Relaxed point defects in SnGe2Si (I-42d)

Each is one defect in a periodic cell, named by the atoms that it adds and removes. Nearby atoms may have rearranged, and its site needn't be the most stable one. Unless it was free, the lattice is the bulk crystal's, which may come from another functional.

Al in place of one Ge atom (AlGe47Si24Sn24, charge -1), relaxed in r2SCAN:
96
Lattice="-8.7551 -8.7551 -5.7875 8.7551 -8.7551 -5.7875 5.8368 -5.8368 11.5749" pbc="T T T"
Sn 0.014 -17.508 -11.543
Al 1.694 -16.053 -10.131
Sn 0.013 -14.603 -8.711
Ge 1.473 -18.791 -7.221
Ge -4.379 -12.935 -7.235
Ge 1.431 -12.936 -7.242
Sn 2.907 -14.599 -5.807
Si -5.836 -11.667 -5.788
Si 0.002 -11.666 -5.782
Si 5.823 -11.689 -5.782
Sn -2.933 -8.754 -5.786
Sn 2.922 -8.757 -5.786
Ge 1.267 -16.061 -4.351
Ge 7.087 -10.219 -4.365
Ge 4.578 -18.977 -4.334
Ge -1.253 -13.14 -4.341
Ge 4.555 -13.149 -4.349
Ge -4.566 -10.225 -4.323
Ge 1.26 -10.207 -4.337
Ge -1.273 -7.297 -4.343
Ge 4.579 -7.296 -4.346
Sn 2.918 -17.515 -2.897
Si 0.01 -14.602 -2.897
Si 5.834 -14.595 -2.896
Sn -2.907 -11.686 -2.899
Sn 2.918 -11.672 -2.896
Sn 8.754 -11.661 -2.903
Si -5.823 -8.773 -2.866
Si 5.846 -8.756 -2.894
Si -0.002 -8.749 -2.889
Sn -2.934 -5.844 -2.895
Sn 2.923 -5.837 -2.9
Ge -1.455 -15.858 -1.45
Ge 1.461 -13.33 -1.451
Ge 7.3 -13.326 -1.464
Ge 4.38 -10.015 -1.453
Ge 1.459 -7.484 -1.451
Ge 7.297 -7.474 -1.453
Ge -1.468 -4.183 -1.457
Ge 4.382 -21.718 -1.443
Ge 4.383 -15.867 -1.447
Ge -1.458 -10.021 -1.446
Ge -4.365 -7.517 -1.433
Si 2.928 -20.429 -0.003
Sn 5.832 -17.53 0.005
Si -2.909 -14.586 0
Si 2.921 -14.596 -0.005
Si 8.745 -14.594 -0.002
Sn 0.004 -11.674 0.002
Sn 5.845 -11.674 -0.011
Sn 11.668 -11.687 0.018
Si -2.905 -8.756 0.019
Si 2.92 -8.75 -0.004
Si 8.751 -8.759 -0.009
Sn 0.004 -5.823 -0.005
Sn 5.837 -5.84 0.002
Ge 7.487 -16.061 1.442
Ge 4.195 -13.134 1.43
Ge 1.66 -10.21 1.44
Ge 7.491 -10.214 1.441
Ge -1.64 -7.287 1.444
Ge 4.177 -7.29 1.449
Ge 1.658 -4.371 1.446
Ge 4.172 -18.972 1.469
Ge 1.644 -16.038 1.45
Ge -1.651 -13.129 1.451
Ge 10.011 -13.15 1.452
Si 2.909 -17.501 2.89
Si 8.751 -17.521 2.894
Sn -0.007 -14.589 2.909
Sn 5.834 -14.602 2.889
Sn 11.672 -14.598 2.898
Si -2.918 -11.678 2.907
Si 2.935 -11.676 2.875
Si 8.752 -11.678 2.894
Sn 5.836 -8.756 2.891
Sn 0.004 -8.745 2.889
Si 2.914 -5.835 2.902
Ge 10.209 -16.258 4.338
Ge 4.369 -16.245 4.343
Ge 1.474 -12.917 4.322
Ge 7.292 -12.946 4.336
Ge -1.443 -10.401 4.326
Ge 4.377 -10.409 4.335
Ge 10.216 -10.416 4.338
Ge 1.462 -7.102 4.349
Ge 4.379 -4.572 4.343
Si 0.018 -11.66 5.761
Si 5.834 -11.682 5.782
Sn 8.759 -8.758 5.788
Sn 2.935 -8.745 5.799
Ge 1.27 -10.205 7.214
Ge 7.097 -10.223 7.224
Ge 4.589 -7.289 7.234
Si 5.844 -8.763 8.677
Ge 7.274 -7.495 10.131
